Relaxed crystal structures

Y2IrGa8 (P4/mmm), relaxed in r2SCAN:
{"group": "P4/mmm", "cell": {"a": 4.289, "c": 11.06}, "sites": [["Y", "2g", 0, 0, 0.3083], ["Ir", "1a", 0, 0, 0], ["Ga", "2e", 0, 0.5, 0.5], ["Ga", "2h", 0.5, 0.5, 0.3032], ["Ga", "4i", 0, 0.5, 0.1221]]}

Y11Ir4Tl9 (Cmmm), relaxed in r2SCAN:
{"group": "Cmmm", "cell": {"a": 14.643, "b": 21.921, "c": 3.704}, "sites": [["Y", "2a", 0, 0, 0], ["Y", "4g", 0.3117, 0, 0], ["Y", "4i", 0, 0.1645, 0], ["Y", "4i", 0, 0.3751, 0], ["Y", "8p", 0.2508, 0.3327, 0], ["Ir", "8q", 0.1525, 0.399, 0.5], ["Tl", "2c", 0.5, 0, 0.5], ["Tl", "8q", 0.1077, 0.2617, 0.5], ["Tl", "8q", 0.1428, 0.0727, 0.5]]}

YTl (Pm-3m), no spin, relaxed in r2SCAN:
{"group": "Pm-3m", "cell": {"a": 3.782}, "sites": [["Y", "1a", 0, 0, 0], ["Tl", "1b", 0.5, 0.5, 0.5]]}

Y2IrGe2 (C2/m), relaxed in r2SCAN:
{"group": "C2/m", "cell": {"a": 10.506, "b": 4.291, "c": 10.315, "beta": 116.96}, "sites": [["Y", "4i", 0.0103, 0, 0.3315], ["Y", "4i", 0.1904, 0, 0.118], ["Ir", "4i", 0.2707, 0, 0.665], ["Ge", "4i", 0.3505, 0, 0.4462], ["Ge", "4i", 0.482, 0, 0.1156]]}

Y2IrGe2 (C2/m), relaxed in HSE06:
{"group": "C2/m", "cell": {"a": 10.483, "b": 4.292, "c": 10.281, "beta": 116.95}, "sites": [["Y", "4i", 0.0102, 0, 0.3317], ["Y", "4i", 0.1907, 0, 0.118], ["Ir", "4i", 0.2707, 0, 0.6643], ["Ge", "4i", 0.3501, 0, 0.4464], ["Ge", "4i", 0.4834, 0, 0.1161]]}

Y4IrCu3 (Pmm2), relaxed in r2SCAN:
{"group": "Pmm2", "cell": {"a": 3.812, "b": 4.383, "c": 10.308}, "sites": [["Y", "1a", 0, 0, 0], ["Y", "1b", 0, 0.5, 0.2848], ["Y", "1c", 0.5, 0, 0.5117], ["Y", "1d", 0.5, 0.5, 0.7838], ["Ir", "1a", 0, 0, 0.7223], ["Cu", "1b", 0, 0.5, 0.571], ["Cu", "1c", 0.5, 0, 0.2135], ["Cu", "1d", 0.5, 0.5, 0.0778]]}

Y4IrCu3 (Im-3m), relaxed in r2SCAN:
{"group": "Im-3m", "cell": {"a": 6.89}, "sites": [["Y", "8c", 0.25, 0.25, 0.25], ["Ir", "2a", 0, 0, 0], ["Cu", "6b", 0, 0.5, 0.5]]}

Y4IrSi3 (Pmm2), relaxed in r2SCAN:
{"group": "Pmm2", "cell": {"a": 3.844, "b": 4.257, "c": 10.714}, "sites": [["Y", "1a", 0, 0, 0], ["Y", "1b", 0, 0.5, 0.4989], ["Y", "1c", 0.5, 0, 0.714], ["Y", "1d", 0.5, 0.5, 0.2189], ["Ir", "1a", 0, 0, 0.2824], ["Si", "1b", 0, 0.5, 0.7822], ["Si", "1c", 0.5, 0, 0.4262], ["Si", "1d", 0.5, 0.5, 0.925]]}

Y2IrAl8 (P4/mmm), relaxed in r2SCAN:
{"group": "P4/mmm", "cell": {"a": 4.267, "c": 11.155}, "sites": [["Y", "2g", 0, 0, 0.3091], ["Ir", "1a", 0, 0, 0], ["Al", "2e", 0, 0.5, 0.5], ["Al", "2h", 0.5, 0.5, 0.3058], ["Al", "4i", 0, 0.5, 0.1205]]}
